Relaxed structures from a DFT study of these cases:
- a Si vacancy with added H near the interface of SiO2 on Si(001) (model 3)
- a Si vacancy near the interface of SiO2 on Si(001) (model 3)

They can include metastable forms and reference structures, such as a clean host or a free molecule. Learned potentials proposed many of the starting structures, and made any amorphous part.

A periodic cell (H6O69Si132, charge -2), relaxed in r2SCAN:
207
Lattice="10.8886 0 0 0 10.8886 0 0.5359 0.1607 30.0152" pbc="T T T"
O 2.771 8.204 0.124
O 8.281 2.712 0.23
Si 1.62 7.114 0.602
Si 3.897 9.324 0.603
Si 1.251 1.306 0.724
Si 4.37 4.116 0.653
Si 7.415 7.39 0.748
Si 9.105 9.112 0.729
Si 7.21 1.578 0.783
Si 9.395 3.779 0.829
Si 2.769 5.416 1.838
Si 5.533 8.211 1.924
Si 2.794 0.038 1.957
Si 8.279 5.527 1.95
Si 0.048 8.214 1.963
Si 5.636 2.779 2.07
Si 8.256 10.848 2.09
Si 10.882 2.62 2.179
Si 4.17 6.765 3.249
Si 4.181 1.385 3.327
Si 1.437 4.091 3.315
Si 1.413 9.573 3.339
Si 6.942 4.181 3.399
Si 9.664 6.793 3.369
Si 6.791 9.566 3.398
Si 9.579 1.267 3.52
Si 2.798 8.148 4.628
Si 2.798 2.735 4.683
Si 0.104 5.428 4.732
Si 5.495 5.471 4.718
Si 8.219 8.161 4.686
Si 5.478 0.034 4.76
Si 8.232 2.737 4.754
Si 0.091 10.842 4.814
Si 1.444 1.379 6.087
Si 6.856 1.389 6.103
Si 4.15 4.079 6.068
Si 9.611 4.073 6.094
Si 1.463 6.807 6.058
Si 6.85 6.833 6.081
Si 4.116 9.511 6.057
Si 9.568 9.489 6.106
Si 2.8 5.438 7.436
Si 8.2 5.428 7.409
Si 10.946 8.123 7.426
Si 2.775 10.874 7.427
Si 8.217 10.889 7.449
Si 5.49 2.723 7.454
Si 10.949 2.703 7.459
Si 5.492 8.201 7.458
Si 4.142 1.33 8.793
Si 9.578 1.339 8.834
Si 1.418 4.073 8.786
Si 6.862 4.069 8.808
Si 4.158 6.796 8.813
Si 9.554 6.776 8.762
Si 1.399 9.517 8.774
Si 6.848 9.571 8.842
Si 2.769 2.681 10.119
Si 10.867 5.381 10.103
Si 8.192 8.129 10.13
Si 2.755 8.167 10.133
Si 5.494 0.056 10.239
Si 8.214 2.713 10.191
Si 5.537 5.447 10.177
Si 10.932 10.832 10.178
Si 1.276 6.817 11.388
Si 1.441 1.305 11.5
Si 4.11 4.066 11.452
Si 4.145 9.485 11.526
Si 9.519 9.477 11.519
Si 9.531 4.096 11.557
Si 6.985 6.71 11.569
Si 6.829 1.468 11.658
Si 2.647 5.446 12.638
Si 10.906 2.64 12.789
Si 5.536 8.067 12.82
Si 10.802 8.025 12.871
Si 2.786 10.827 12.895
Si 8.148 10.821 12.885
Si 5.445 2.936 13.05
Si 8.054 5.168 13.069
Si 1.422 4.032 14.04
Si 4.126 6.6 14.004
Si 1.389 9.345 14.098
Si 4.175 1.305 14.242
Si 9.539 1.301 14.161
Si 9.545 6.597 14.331
Si 6.809 9.418 14.287
Si 4.929 4.494 14.875
Si 3.077 3.031 15.37
Si 2.878 8.075 15.403
Si 10.892 10.701 15.388
Si 8.313 2.795 15.505
Si 11.164 5.321 15.611
Si 8.126 7.984 15.685
Si 5.619 10.944 15.668
O 1.094 0.756 16.188
Si 10.175 3.529 16.753
Si 4.06 9.562 16.779
Si 7.433 1.158 16.918
O 2.506 2.747 16.929
Si 2.016 6.485 16.852
Si 9.374 9.608 16.853
Si 5.046 5.335 17.036
Si 1.021 2.056 17.157
O 3.452 5.766 17.327
Si 6.81 6.998 17.467
H 3.052 10.383 17.513
O 8.364 10.768 17.462
H 9.861 3.926 18.144
O 5.37 4.138 18.1
O 10.155 8.894 18.128
O 1.252 7.056 18.202
O 6.929 1.953 18.291
Si 5.373 8.56 18.407
O 0.724 1.395 18.63
Si 6.538 3.386 18.916
Si 10.785 7.607 18.888
O 9.686 6.408 18.979
O 7.802 4.396 19.121
Si 8.12 6.002 19.221
O 5.924 9.882 19.242
O 4.659 7.625 19.583
Si 11.083 1.28 20.133
O 9.464 1.172 20.405
O 5.908 3.104 20.376
O 11.197 8.127 20.379
Si 5.699 10.439 20.735
O 0.807 10.781 20.747
O 4.684 0.801 20.849
O 7.885 6.364 20.817
O 0.684 2.619 20.876
O 3.307 3.004 20.993
Si 4.765 2.372 21.225
Si 4.604 7.727 21.188
Si 11.016 9.424 21.319
O 7.124 10.953 21.282
Si 8.695 0.259 21.513
O 1.665 5.001 21.472
O 9.423 9.699 21.525
Si 1.867 3.379 21.638
O 3.095 7.346 21.639
O 5.057 9.229 21.626
O 5.575 6.673 21.936
Si 7.075 6.144 22.192
Si 2.395 6.106 22.397
O 7.049 4.586 22.667
O 5.23 2.583 22.772
O 0.787 9.136 22.766
O 8.834 0.929 22.986
O 1.715 2.866 23.162
O 3.55 5.266 23.167
O 7.697 7.015 23.418
O 1.388 6.689 23.516
Si 6.261 3.515 23.596
H 2.192 3.3 23.875
Si 0.684 8.071 23.965
O 10.046 7.732 24.299
Si 8.164 1.184 24.424
O 7.277 2.538 24.388
O 5.419 4.355 24.706
Si 4.004 5.123 24.697
Si 8.597 7.231 24.737
O 7.256 10.786 24.879
O 1.375 8.676 25.28
O 2.82 4.229 25.366
O 4.118 6.583 25.36
O 9.382 1.424 25.465
O 8.703 5.81 25.527
O 7.996 8.377 25.726
O 5.476 8.851 25.733
Si 6.924 9.579 25.919
H 2.851 10.635 25.896
O 0.768 2.722 26.145
Si 4.582 7.688 26.446
Si 2.162 9.463 26.446
Si 10.171 2.233 26.61
Si 2.043 3.585 26.628
O 9.34 3.589 26.957
Si 8.949 5.167 26.991
O 3.27 8.419 27.052
O 3.093 2.609 27.365
O 5.239 4.181 27.435
O 6.941 10.234 27.407
O 1.622 4.797 27.597
O 5.426 6.865 27.571
O 1.106 9.961 27.569
O 5.362 1.464 27.727
O 10.16 6.013 27.687
O 10.357 1.188 27.84
O 7.585 5.321 27.837
Si 4.549 2.827 28.029
Si 6.007 5.45 28.125
Si 6.13 0.244 28.485
Si 0.552 5.526 28.564
Si 11.012 10.773 28.569
O 9.894 9.754 29.162
O 1.331 6.74 29.284
H 7.669 7.319 29.326
O 5.068 10.184 29.262
O 7.171 0.936 29.493
O 4.404 3.105 29.613
O 10.881 4.436 29.605
O 5.746 5.354 29.725
H 2.308 2.416 29.751
O 0.928 0.361 29.878

A periodic cell (H6O69Si132, charge -1, net moment 1 μB), relaxed in r2SCAN:
207
Lattice="10.8886 0 0 0 10.8886 0 0.5359 0.1607 30.0152" pbc="T T T"
O 2.777 8.187 0.136
O 8.286 2.697 0.242
Si 1.625 7.098 0.607
Si 3.902 9.308 0.609
Si 1.255 1.284 0.728
Si 4.373 4.103 0.654
Si 9.107 9.094 0.732
Si 7.214 1.563 0.787
Si 9.403 3.762 0.834
Si 7.421 7.367 0.757
Si 2.775 5.399 1.844
Si 5.538 8.191 1.929
Si 2.798 0.018 1.965
Si 8.286 5.506 1.963
Si 0.051 8.196 1.967
Si 5.638 2.761 2.074
Si 8.259 10.828 2.093
Si 10.889 2.601 2.183
Si 4.185 1.365 3.332
Si 1.444 4.072 3.318
Si 4.175 6.745 3.254
Si 1.416 9.552 3.345
Si 6.944 4.156 3.407
Si 9.671 6.775 3.376
Si 6.796 9.546 3.401
Si 9.585 1.245 3.52
Si 2.802 8.125 4.632
Si 2.801 2.715 4.686
Si 0.11 5.407 4.735
Si 5.498 5.45 4.723
Si 8.223 8.142 4.689
Si 8.237 2.708 4.759
Si 0.095 10.82 4.817
Si 5.482 10.899 4.764
Si 1.446 1.358 6.087
Si 6.865 1.354 6.114
Si 4.155 4.056 6.073
Si 9.614 4.051 6.092
Si 1.47 6.783 6.063
Si 6.854 6.812 6.083
Si 4.12 9.486 6.059
Si 9.574 9.466 6.11
Si 2.806 5.416 7.443
Si 8.204 5.405 7.407
Si 10.951 8.1 7.428
Si 2.778 10.852 7.423
Si 5.5 2.698 7.453
Si 10.946 2.68 7.456
Si 5.495 8.174 7.462
Si 8.222 10.851 7.467
Si 4.152 1.302 8.784
Si 9.577 1.321 8.838
Si 1.417 4.047 8.782
Si 6.867 4.048 8.807
Si 9.557 6.75 8.761
Si 4.166 6.771 8.823
Si 1.404 9.496 8.77
Si 6.852 9.523 8.864
Si 2.777 2.653 10.1
Si 10.879 5.369 10.101
Si 2.762 8.149 10.129
Si 8.208 2.695 10.198
Si 5.543 5.409 10.189
Si 8.199 8.069 10.16
Si 10.933 10.81 10.169
Si 5.496 10.919 10.238
Si 4.095 4.042 11.446
Si 1.285 6.806 11.386
Si 1.464 1.272 11.474
Si 4.159 9.454 11.523
Si 9.517 9.46 11.508
Si 9.567 4.052 11.551
Si 6.976 6.646 11.622
Si 6.812 1.454 11.66
Si 2.654 5.439 12.636
Si 10.958 2.616 12.766
Si 5.54 8.043 12.839
Si 10.821 8.035 12.86
Si 2.79 10.799 12.878
Si 8.14 10.802 12.867
Si 5.366 2.868 13.056
Si 8.21 5.184 13.125
Si 1.43 4.032 14.037
Si 4.119 6.594 14.018
Si 9.578 1.27 14.094
Si 1.4 9.345 14.095
Si 4.126 1.273 14.266
Si 6.813 9.411 14.285
Si 9.603 6.656 14.382
Si 4.929 4.485 14.887
Si 8.386 2.808 15.394
Si 3.067 3.03 15.384
Si 2.886 8.088 15.407
Si 10.908 10.705 15.382
Si 0.317 5.349 15.612
Si 8.126 8.009 15.706
Si 5.6 10.93 15.652
O 1.094 0.785 16.166
Si 10.172 3.578 16.719
Si 7.383 1.212 16.841
Si 4.053 9.57 16.8
Si 9.372 9.654 16.844
O 2.477 2.774 16.939
Si 2.022 6.517 16.865
Si 5.049 5.366 17.051
Si 0.997 2.07 17.153
O 3.453 5.791 17.328
O 8.377 10.87 17.369
Si 6.809 7.024 17.482
H 3.038 10.409 17.498
H 9.78 3.95 18.093
O 5.36 4.189 18.134
O 10.127 8.949 18.136
O 6.93 2.027 18.202
O 1.234 7.109 18.184
Si 5.373 8.583 18.43
O 0.662 1.407 18.606
Si 6.541 3.42 18.918
Si 10.771 7.656 18.888
O 9.68 6.449 18.964
O 7.807 4.424 19.116
Si 8.122 6.03 19.237
O 5.929 9.908 19.247
O 4.67 7.637 19.594
Si 11.071 1.308 20.135
O 9.458 1.211 20.425
O 5.937 3.074 20.366
O 11.195 8.165 20.372
Si 5.701 10.457 20.75
O 0.803 10.812 20.741
O 0.71 2.654 20.831
O 7.894 6.379 20.828
O 4.673 0.808 20.855
O 3.33 3.038 20.973
Si 4.773 2.38 21.226
Si 4.614 7.736 21.205
Si 11.014 9.456 21.325
O 7.123 10.985 21.283
Si 8.692 0.286 21.531
O 1.676 5.024 21.463
O 9.421 9.727 21.518
Si 1.886 3.403 21.619
O 3.103 7.362 21.645
O 5.073 9.238 21.633
O 5.585 6.678 21.942
Si 7.084 6.151 22.209
Si 2.398 6.123 22.403
O 7.056 4.59 22.67
O 5.237 2.596 22.768
O 0.785 9.158 22.765
O 8.832 0.939 23.006
O 1.726 2.864 23.132
O 3.546 5.277 23.174
O 7.711 7.021 23.427
O 1.381 6.709 23.509
Si 6.265 3.523 23.605
H 2.193 3.286 23.86
Si 0.688 8.093 23.968
O 10.051 7.758 24.312
Si 8.154 1.185 24.445
O 7.271 2.541 24.401
O 5.418 4.365 24.707
Si 3.996 5.123 24.705
Si 8.608 7.239 24.751
O 7.243 10.785 24.885
O 1.396 8.697 25.272
O 2.816 4.213 25.361
O 4.103 6.578 25.378
O 9.368 1.416 25.489
O 8.722 5.815 25.533
O 7.995 8.377 25.737
O 5.472 8.841 25.74
Si 6.918 9.574 25.926
H 2.864 10.65 25.927
O 0.765 2.707 26.145
Si 4.576 7.683 26.459
Si 2.169 9.472 26.457
Si 10.169 2.228 26.624
Si 2.039 3.573 26.626
O 9.345 3.589 26.969
Si 8.952 5.166 26.999
O 3.268 8.422 27.067
O 3.089 2.602 27.37
O 5.235 4.174 27.441
O 6.938 10.227 27.414
O 1.615 4.787 27.593
O 5.419 6.859 27.584
O 1.1 9.956 27.575
O 5.358 1.456 27.736
O 10.155 6.01 27.71
O 7.58 5.318 27.833
O 10.358 1.188 27.86
Si 4.545 2.819 28.032
Si 6.004 5.443 28.128
Si 6.128 0.236 28.491
Si 0.554 5.514 28.569
Si 11.009 10.764 28.577
O 9.891 9.742 29.169
O 1.34 6.723 29.292
H 7.675 7.29 29.337
O 5.07 10.175 29.274
O 7.171 0.925 29.501
O 4.401 3.095 29.619
O 10.891 4.423 29.617
O 5.752 5.34 29.731
H 2.316 2.39 29.754
O 0.924 0.338 29.894

A periodic cell (H6O69Si132, charge -4), relaxed in r2SCAN:
207
Lattice="10.8886 0 0 0 10.8886 0 0.5359 0.1607 30.0152" pbc="T T T"
O 2.8 8.173 0.132
O 8.316 2.673 0.232
Si 4.394 4.089 0.684
Si 1.656 7.088 0.654
Si 3.919 9.285 0.661
Si 1.302 1.286 0.777
Si 7.245 1.551 0.819
Si 7.46 7.363 0.825
Si 9.133 9.082 0.792
Si 9.422 3.732 0.872
Si 2.806 5.389 1.87
Si 8.333 5.484 1.988
Si 0.076 8.189 1.995
Si 5.562 8.193 1.962
Si 2.83 10.889 1.999
Si 5.676 2.753 2.083
Si 8.284 10.818 2.121
Si 10.906 2.574 2.211
Si 1.477 4.048 3.341
Si 4.202 6.746 3.288
Si 4.223 1.364 3.353
Si 6.982 4.137 3.434
Si 9.708 6.763 3.403
Si 1.449 9.535 3.379
Si 6.829 9.536 3.437
Si 9.602 1.231 3.562
Si 2.845 2.707 4.7
Si 0.146 5.391 4.747
Si 5.533 5.44 4.736
Si 2.832 8.116 4.656
Si 8.263 8.129 4.688
Si 8.267 2.703 4.783
Si 0.124 10.805 4.838
Si 5.518 10.901 4.781
Si 1.489 1.345 6.101
Si 6.899 1.352 6.144
Si 9.66 4.038 6.116
Si 4.181 4.067 6.101
Si 1.495 6.773 6.091
Si 6.914 6.789 6.092
Si 9.607 9.442 6.13
Si 4.158 9.485 6.076
Si 8.277 5.405 7.444
Si 5.537 8.146 7.442
Si 2.822 10.851 7.447
Si 5.548 2.725 7.466
Si 11.008 2.677 7.473
Si 2.818 5.417 7.485
Si 10.98 8.086 7.468
Si 8.267 10.833 7.481
Si 4.185 1.346 8.784
Si 9.637 1.316 8.838
Si 6.929 4.063 8.841
Si 4.199 6.783 8.836
Si 1.45 9.484 8.803
Si 6.901 9.457 8.848
Si 1.429 4.055 8.857
Si 9.626 6.73 8.854
Si 5.543 10.894 10.139
Si 2.852 2.709 10.163
Si 8.297 2.695 10.204
Si 5.584 5.448 10.197
Si 8.218 8.028 10.226
Si 2.804 8.145 10.188
Si 10.998 10.823 10.195
Si 10.906 5.337 10.266
Si 1.516 1.324 11.506
Si 6.854 1.379 11.523
Si 4.254 4.042 11.524
Si 1.448 6.724 11.531
Si 9.599 9.425 11.512
Si 4.17 9.576 11.504
Si 9.484 4.061 11.737
Si 6.954 6.629 11.726
Si 11.056 2.689 12.826
Si 5.573 8.21 12.774
Si 8.232 10.849 12.795
Si 5.777 2.944 12.948
Si 2.929 5.444 12.873
Si 10.868 7.973 12.879
Si 2.884 10.941 12.936
Si 7.776 4.93 13.519
Si 9.618 1.321 14.075
Si 1.409 9.403 14.059
Si 1.571 4.049 14.196
Si 4.293 6.915 14.202
Si 6.895 9.515 14.217
Si 4.336 1.509 14.255
Si 9.508 6.605 14.335
Si 8.412 2.899 15.316
Si 10.927 10.745 15.332
Si 5.99 5.771 15.397
Si 2.827 8.232 15.477
Si 5.655 0.095 15.601
Si 11.132 5.39 15.591
Si 8.278 8.194 15.625
Si 3.139 3.01 15.67
O 1.132 0.826 16.093
Si 10.177 3.585 16.73
Si 4.386 4.702 16.66
Si 7.399 1.284 16.761
Si 1.873 6.574 16.818
Si 4.058 9.704 16.813
Si 9.435 9.787 16.831
Si 0.931 2.01 17.176
O 2.457 2.588 17.173
Si 6.875 7.158 17.204
O 8.435 0.116 17.35
O 3.174 5.673 17.287
H 3.171 10.613 17.596
O 5.128 4.099 18.006
O 6.871 2.063 18.128
H 9.768 3.926 18.115
O 1.148 7.182 18.176
O 10.059 9.037 18.185
Si 5.4 8.573 18.318
O 0.462 1.25 18.556
Si 6.389 3.462 18.76
O 7.631 4.503 18.92
O 9.594 6.482 18.913
Si 10.677 7.697 18.864
Si 8.005 6.092 19.058
O 6.025 9.837 19.225
O 4.744 7.593 19.51
Si 10.971 1.252 20.102
O 5.86 3.152 20.264
O 11.099 8.133 20.387
O 9.373 1.184 20.466
O 4.683 0.816 20.712
O 0.67 2.611 20.737
O 7.762 6.385 20.689
Si 5.678 10.431 20.677
O 0.725 10.788 20.756
O 3.28 2.992 20.95
Si 4.755 2.38 21.124
Si 4.589 7.719 21.105
Si 10.947 9.427 21.328
O 7.054 10.943 21.349
O 1.627 4.983 21.414
O 3.074 7.3 21.515
O 4.952 9.248 21.541
Si 8.626 0.249 21.566
Si 1.826 3.36 21.556
O 9.357 9.692 21.561
O 5.549 6.728 21.953
Si 7.049 6.155 22.116
Si 2.369 6.096 22.321
O 7.009 4.593 22.595
O 5.244 2.562 22.67
O 0.757 9.155 22.759
O 8.802 0.903 23.036
O 1.632 2.84 23.076
O 3.504 5.263 23.126
O 7.75 6.972 23.346
O 1.368 6.701 23.434
Si 6.234 3.512 23.526
H 2.08 3.276 23.808
Si 0.68 8.07 23.943
O 10.049 7.731 24.3
O 7.243 2.552 24.351
Si 8.118 1.193 24.462
O 5.367 4.327 24.633
Si 3.959 5.107 24.657
Si 8.592 7.216 24.704
O 7.196 10.808 24.919
O 1.402 8.653 25.248
O 2.777 4.212 25.331
O 4.102 6.558 25.337
O 9.334 1.443 25.497
O 8.717 5.817 25.529
O 7.959 8.374 25.657
O 5.447 8.828 25.747
Si 6.891 9.567 25.937
H 2.866 10.595 25.915
O 0.77 2.691 26.15
Si 4.563 7.647 26.449
Si 2.154 9.43 26.452
Si 10.168 2.225 26.639
Si 2.045 3.566 26.63
O 9.357 3.599 26.962
Si 8.973 5.18 27.005
O 3.244 8.366 27.054
O 3.126 2.606 27.341
O 5.29 4.14 27.422
O 6.934 10.191 27.431
O 1.073 9.933 27.539
O 1.621 4.772 27.599
O 5.414 6.818 27.555
O 5.368 1.423 27.748
O 10.192 6.008 27.698
O 10.357 1.165 27.848
O 7.6 5.335 27.829
Si 4.575 2.803 28.038
Si 6.022 5.421 28.138
Si 6.142 0.211 28.532
Si 0.571 5.502 28.604
Si 11.035 10.76 28.596
O 9.936 9.752 29.217
O 1.375 6.696 29.319
O 5.086 10.153 29.306
H 7.685 7.267 29.41
O 7.195 0.918 29.51
O 4.426 3.1 29.61
O 10.884 4.404 29.619
O 5.762 5.325 29.728
O 1.03 0.373 29.83
H 2.374 2.438 29.854

A periodic cell (H6O69Si132, charge -3, net moment 1 μB), relaxed in r2SCAN:
207
Lattice="10.8886 0 0 0 10.8886 0 0.5359 0.1607 30.0152" pbc="T T T"
O 2.808 8.18 0.141
O 8.32 2.686 0.241
Si 1.66 7.094 0.643
Si 4.403 4.099 0.67
Si 3.925 9.297 0.656
Si 1.301 1.288 0.76
Si 7.248 1.557 0.808
Si 7.463 7.371 0.811
Si 9.14 9.09 0.778
Si 9.429 3.748 0.866
Si 2.816 5.397 1.865
Si 2.831 0.012 1.994
Si 8.333 5.498 1.987
Si 0.084 8.196 1.99
Si 5.571 8.2 1.958
Si 5.679 2.76 2.079
Si 8.292 10.827 2.115
Si 10.919 2.588 2.203
Si 4.226 1.371 3.35
Si 1.487 4.061 3.336
Si 4.215 6.752 3.282
Si 6.988 4.147 3.425
Si 9.714 6.774 3.399
Si 1.454 9.546 3.372
Si 6.836 9.548 3.431
Si 9.614 1.243 3.549
Si 2.847 8.131 4.648
Si 2.852 2.72 4.7
Si 0.16 5.406 4.745
Si 5.547 5.449 4.731
Si 8.274 8.147 4.69
Si 8.283 2.718 4.774
Si 0.136 10.822 4.831
Si 5.527 10.912 4.778
Si 1.497 1.357 6.1
Si 6.908 1.372 6.13
Si 9.678 4.05 6.112
Si 4.195 4.078 6.093
Si 1.513 6.79 6.081
Si 6.927 6.798 6.086
Si 4.169 9.495 6.075
Si 9.618 9.468 6.125
Si 8.29 5.413 7.435
Si 5.55 8.15 7.439
Si 11.002 8.112 7.449
Si 2.833 10.866 7.444
Si 0.136 2.693 7.479
Si 5.554 2.734 7.464
Si 2.841 5.432 7.473
Si 8.276 10.868 7.47
Si 9.641 1.343 8.845
Si 4.192 1.356 8.791
Si 1.481 4.059 8.847
Si 6.938 4.072 8.831
Si 9.654 6.745 8.816
Si 4.214 6.789 8.84
Si 1.463 9.501 8.798
Si 6.903 9.495 8.819
Si 5.544 10.898 10.141
Si 2.89 2.726 10.192
Si 8.278 2.707 10.219
Si 5.588 5.428 10.204
Si 10.965 5.371 10.216
Si 8.26 8.085 10.152
Si 2.823 8.161 10.179
Si 11.011 10.851 10.181
Si 1.511 1.348 11.509
Si 6.841 1.367 11.544
Si 1.491 6.732 11.522
Si 9.621 9.442 11.481
Si 4.169 9.584 11.514
Si 4.319 4.016 11.597
Si 6.954 6.741 11.615
Si 9.548 4.104 11.658
Si 11.035 2.705 12.836
Si 10.928 8.029 12.84
Si 5.555 8.213 12.801
Si 8.217 10.808 12.77
Si 2.949 5.435 12.876
Si 2.857 10.941 12.947
Si 5.777 2.83 13.073
Si 8.041 5.282 13.2
Si 9.576 1.299 14.035
Si 1.413 9.426 14.077
Si 1.565 4.057 14.185
Si 4.307 6.878 14.225
Si 6.881 9.514 14.235
Si 4.265 1.45 14.311
Si 9.59 6.728 14.314
Si 8.252 2.72 15.316
Si 10.881 10.747 15.346
Si 5.99 5.735 15.462
Si 2.804 8.19 15.482
Si 11.097 5.38 15.561
Si 8.251 8.188 15.637
Si 5.59 10.922 15.645
Si 3.086 3.008 15.694
O 1.063 0.857 16.093
Si 10.024 3.602 16.636
Si 4.35 4.688 16.698
Si 7.314 1.187 16.839
Si 1.827 6.543 16.834
Si 4.005 9.644 16.85
Si 9.402 9.764 16.858
Si 0.81 2.051 17.156
O 2.324 2.658 17.174
Si 6.856 7.151 17.23
O 3.118 5.643 17.308
O 8.375 10.935 17.417
H 3.107 10.58 17.589
H 9.616 3.976 18.008
O 5.071 4.061 18.042
O 6.821 2.035 18.168
O 1.112 7.155 18.186
O 10.046 9.006 18.186
Si 5.379 8.563 18.356
O 0.333 1.31 18.535
Si 6.339 3.44 18.8
O 7.575 4.49 18.942
O 9.564 6.455 18.929
Si 10.647 7.67 18.886
Si 7.972 6.075 19.083
O 5.971 9.85 19.246
O 4.754 7.563 19.538
Si 10.907 1.267 20.099
O 5.819 3.135 20.302
O 11.066 8.123 20.399
O 9.317 1.195 20.483
O 0.632 2.61 20.738
O 7.73 6.381 20.704
Si 5.638 10.424 20.713
O 0.678 10.788 20.702
O 4.64 0.805 20.761
O 3.239 2.981 20.989
Si 4.571 7.699 21.132
Si 4.713 2.369 21.17
Si 10.92 9.436 21.321
O 1.585 4.981 21.42
O 7.019 10.93 21.378
O 3.048 7.286 21.511
Si 8.59 0.249 21.588
Si 1.778 3.359 21.573
O 4.924 9.229 21.565
O 9.332 9.698 21.568
O 5.524 6.71 21.988
Si 7.029 6.144 22.138
Si 2.333 6.093 22.325
O 7 4.579 22.605
O 5.212 2.561 22.709
O 0.753 9.18 22.744
O 8.777 0.909 23.052
O 1.561 2.849 23.093
O 3.466 5.258 23.13
O 1.337 6.717 23.432
O 7.736 6.968 23.355
Si 6.216 3.514 23.548
H 2.029 3.271 23.82
Si 0.665 8.098 23.931
O 10.028 7.777 24.286
O 7.221 2.555 24.379
Si 8.1 1.199 24.48
O 5.356 4.354 24.64
Si 3.937 5.115 24.657
Si 8.589 7.227 24.704
O 7.182 10.81 24.931
O 1.391 8.676 25.237
O 2.769 4.207 25.335
O 4.069 6.568 25.336
O 9.318 1.449 25.513
O 8.741 5.827 25.523
O 7.943 8.368 25.668
O 5.431 8.834 25.748
Si 6.879 9.564 25.939
H 2.864 10.611 25.907
O 0.762 2.689 26.161
Si 4.542 7.655 26.444
Si 2.148 9.448 26.44
Si 10.157 2.234 26.646
Si 2.039 3.565 26.632
O 9.357 3.612 26.975
Si 8.974 5.194 27.001
O 3.228 8.381 27.053
O 3.119 2.609 27.351
O 5.287 4.144 27.422
O 6.93 10.185 27.437
O 1.071 9.955 27.533
O 1.619 4.778 27.599
O 5.392 6.824 27.552
O 5.37 1.43 27.745
O 10.187 6.023 27.71
O 7.594 5.357 27.814
O 10.344 1.18 27.864
Si 4.573 2.808 28.034
Si 6.016 5.432 28.123
Si 6.144 0.219 28.524
Si 0.572 5.513 28.596
Si 11.028 10.77 28.589
O 9.932 9.752 29.208
O 1.379 6.707 29.315
O 5.087 10.17 29.311
H 7.698 7.278 29.394
O 7.201 0.925 29.504
O 4.431 3.102 29.611
O 10.894 4.419 29.623
O 5.768 5.334 29.719
O 1.011 0.368 29.844
H 2.375 2.426 29.826
